Relaxed structures from a DFT study of Co at the Σ11 (113)[1-10] symmetric tilt grain boundary in fcc Ir

They can include metastable forms and reference structures, such as a clean host or a free molecule. Learned potentials proposed many of the starting structures, and made any amorphous part.

A bicrystal and its third vector (CoIr153, net moment 2.5 μB), relaxed in r2SCAN:
154
Lattice="9.5158 -4.5086 -0.0002 0 9.0173 0.0005 0.0001 0.0014 25.7404" pbc="T T T"
Ir 7.478 -2.275 0
Ir 0.681 2.234 0
Ir 3.399 2.234 0
Ir 6.118 2.234 0
Ir 2.04 6.743 0
Ir 2.04 0.204 1.29
Ir 4.759 0.206 1.292
Ir 7.478 0.206 1.292
Ir 0.681 4.715 1.291
Ir 3.4 4.715 1.291
Ir 6.118 4.715 1.292
Ir 8.837 4.714 1.292
Ir 6.119 -1.835 2.342
Ir 8.837 -1.836 2.34
Ir 2.04 2.672 2.339
Ir 4.759 2.673 2.34
Ir 7.477 2.674 2.342
Ir 0.68 7.181 2.34
Ir 3.4 7.181 2.34
Ir 0.681 0.621 3.555
Ir 3.4 0.621 3.555
Ir 6.118 0.622 3.557
Ir 8.837 0.622 3.556
Ir 2.04 5.129 3.556
Ir 4.759 5.131 3.556
Ir 7.478 5.131 3.557
Ir 4.759 -1.437 4.694
Ir 7.482 -1.437 4.7
Ir 0.682 3.072 4.693
Ir 3.398 3.072 4.693
Ir 6.114 3.072 4.701
Ir 8.837 3.071 4.694
Ir 2.04 7.58 4.695
Ir 8.84 -3.482 5.86
Ir 2.04 1.027 5.863
Ir 4.757 1.026 5.86
Ir 7.478 1.025 5.862
Ir 0.681 5.534 5.864
Ir 3.399 5.534 5.864
Ir 6.118 5.534 5.862
Ir 3.4 -1.027 7.015
Ir 6.119 -1.025 7.015
Ir 8.836 -1.025 7.014
Ir 2.04 3.485 7.022
Ir 4.76 3.484 7.014
Ir 7.477 3.484 7.016
Ir 0.68 7.99 7.015
Ir 7.481 -3.075 8.185
Ir 0.684 1.442 8.184
Ir 3.396 1.442 8.184
Ir 6.115 1.433 8.186
Ir 8.839 1.437 8.185
Ir 2.04 5.949 8.198
Ir 4.758 5.946 8.185
Ir 2.04 -0.628 9.325
Ir 4.755 -0.618 9.318
Ir 7.482 -0.618 9.319
Ir 0.695 3.892 9.331
Ir 3.385 3.892 9.331
Ir 6.114 3.891 9.32
Ir 8.841 3.891 9.319
Ir 6.116 -2.671 10.534
Ir 8.849 -2.659 10.535
Ir 4.747 1.85 10.535
Ir 7.48 1.838 10.534
Ir 2.04 1.854 10.544
Ir 0.689 6.336 10.544
Ir 3.391 6.336 10.544
Ir 0.68 -0.199 11.582
Ir 3.4 -0.199 11.582
Ir 6.117 -0.2 11.576
Ir 8.85 -0.208 11.575
Co 2.04 4.303 11.577
Ir 4.747 4.301 11.576
Ir 7.479 4.309 11.577
Ir 4.755 -2.24 12.862
Ir 7.478 -2.231 12.868
Ir 0.678 2.292 12.859
Ir 3.402 2.292 12.859
Ir 6.118 2.278 12.869
Ir 8.841 2.269 12.862
Ir 2.04 6.788 12.872
Ir 8.841 -0.203 14.15
Ir 2.04 4.318 14.108
Ir 0.679 -0.204 14.159
Ir 3.401 -0.204 14.159
Ir 6.116 -0.204 14.156
Ir 4.755 4.306 14.15
Ir 7.48 4.305 14.157
Ir 6.119 -2.669 15.204
Ir 8.84 -2.668 15.203
Ir 2.04 1.849 15.181
Ir 4.757 1.84 15.204
Ir 7.477 1.839 15.204
Ir 0.685 6.347 15.198
Ir 3.396 6.347 15.198
Ir 2.04 -0.618 16.419
Ir 4.759 -0.618 16.419
Ir 7.478 -0.617 16.415
Ir 0.684 3.891 16.411
Ir 3.396 3.891 16.411
Ir 6.118 3.892 16.416
Ir 8.837 3.891 16.42
Ir 7.478 -3.068 17.557
Ir 0.683 1.44 17.555
Ir 3.397 1.44 17.555
Ir 6.118 1.441 17.557
Ir 8.838 1.441 17.556
Ir 2.04 5.948 17.555
Ir 4.758 5.949 17.556
Ir 3.4 -1.022 18.724
Ir 6.119 -1.023 18.724
Ir 8.841 -1.022 18.717
Ir 2.04 3.487 18.72
Ir 4.755 3.487 18.717
Ir 7.477 3.485 18.725
Ir 0.68 7.995 18.725
Ir 8.838 -3.48 19.876
Ir 2.04 1.029 19.877
Ir 4.758 1.029 19.877
Ir 7.477 1.029 19.877
Ir 0.681 5.538 19.878
Ir 3.399 5.538 19.878
Ir 6.119 5.537 19.877
Ir 4.759 -1.435 21.045
Ir 7.479 -1.434 21.043
Ir 0.68 3.075 21.044
Ir 3.4 3.075 21.045
Ir 6.117 3.074 21.043
Ir 8.837 3.074 21.046
Ir 2.04 7.583 21.046
Ir 0.681 0.624 22.184
Ir 3.4 0.624 22.184
Ir 6.118 0.625 22.183
Ir 8.837 0.624 22.184
Ir 2.04 5.133 22.184
Ir 4.759 5.133 22.184
Ir 7.478 5.133 22.183
Ir 6.119 -1.833 23.401
Ir 8.837 -1.833 23.399
Ir 2.04 2.675 23.399
Ir 4.759 2.676 23.4
Ir 7.477 2.675 23.401
Ir 0.681 7.184 23.4
Ir 3.4 7.184 23.399
Ir 2.04 0.209 24.449
Ir 4.759 0.208 24.449
Ir 7.478 0.208 24.45
Ir 0.681 4.717 24.449
Ir 3.4 4.717 24.449
Ir 6.118 4.717 24.45
Ir 8.837 4.717 24.449
Ir 8.838 2.236 25.738
Ir 4.758 6.744 25.738

A bicrystal and its third vector (CoIr65, net moment 2.3 μB), relaxed in r2SCAN:
66
Lattice="4.0782 -4.5086 -0.0007 4.0782 4.5086 0.0007 -0.0001 0.004 25.7118" pbc="T T T"
Ir 4.76 -2.275 0
Ir 3.399 2.233 0.001
Ir 6.118 2.229 0.004
Ir 2.04 0.207 1.295
Ir 4.759 0.205 1.295
Ir 7.478 0.205 1.295
Ir 3.398 -1.836 2.343
Ir 6.119 -1.836 2.342
Ir 4.761 2.673 2.344
Ir 0.681 0.62 3.559
Ir 3.4 0.619 3.559
Ir 6.119 0.62 3.559
Ir 2.041 -1.436 4.708
Ir 4.76 -1.438 4.693
Ir 3.4 3.071 4.694
Ir 3.4 -3.483 5.864
Ir 2.041 1.027 5.866
Ir 4.759 1.026 5.864
Ir 3.401 -1.025 7.015
Ir 6.118 -1.024 7.021
Ir 4.758 3.484 7.016
Ir 4.762 -3.067 8.188
Ir 3.397 1.442 8.188
Ir 6.118 1.431 8.202
Ir 2.04 -0.623 9.318
Ir 4.77 -0.61 9.328
Ir 7.467 -0.611 9.328
Ir 3.399 -2.665 10.539
Ir 4.759 1.844 10.54
Ir 2.04 1.853 10.534
Ir 0.676 -0.199 11.567
Ir 3.404 -0.199 11.567
Co 6.118 -0.199 11.563
Ir 4.755 -2.217 12.838
Ir 3.403 2.292 12.839
Ir 2.04 -2.221 12.859
Ir 0.673 -0.196 14.135
Ir 3.406 -0.196 14.134
Ir 6.118 -0.187 14.088
Ir 3.395 -2.662 15.177
Ir 4.762 1.847 15.177
Ir 2.04 1.855 15.162
Ir 2.039 -0.608 16.39
Ir 4.763 -0.608 16.39
Ir 7.473 -0.607 16.39
Ir 4.761 -3.061 17.529
Ir 3.397 1.448 17.529
Ir 6.117 1.447 17.529
Ir 3.402 -1.016 18.692
Ir 6.118 -1.015 18.698
Ir 4.755 3.493 18.693
Ir 3.399 -3.473 19.85
Ir 2.04 1.033 19.852
Ir 4.758 1.035 19.851
Ir 2.04 -1.429 21.017
Ir 4.758 -1.43 21.021
Ir 3.399 3.078 21.022
Ir 0.681 0.627 22.158
Ir 3.399 0.627 22.158
Ir 6.118 0.627 22.156
Ir 3.4 -1.828 23.373
Ir 6.118 -1.828 23.373
Ir 4.759 2.681 23.374
Ir 2.04 0.212 24.423
Ir 4.759 0.214 24.423
Ir 7.479 0.213 24.423
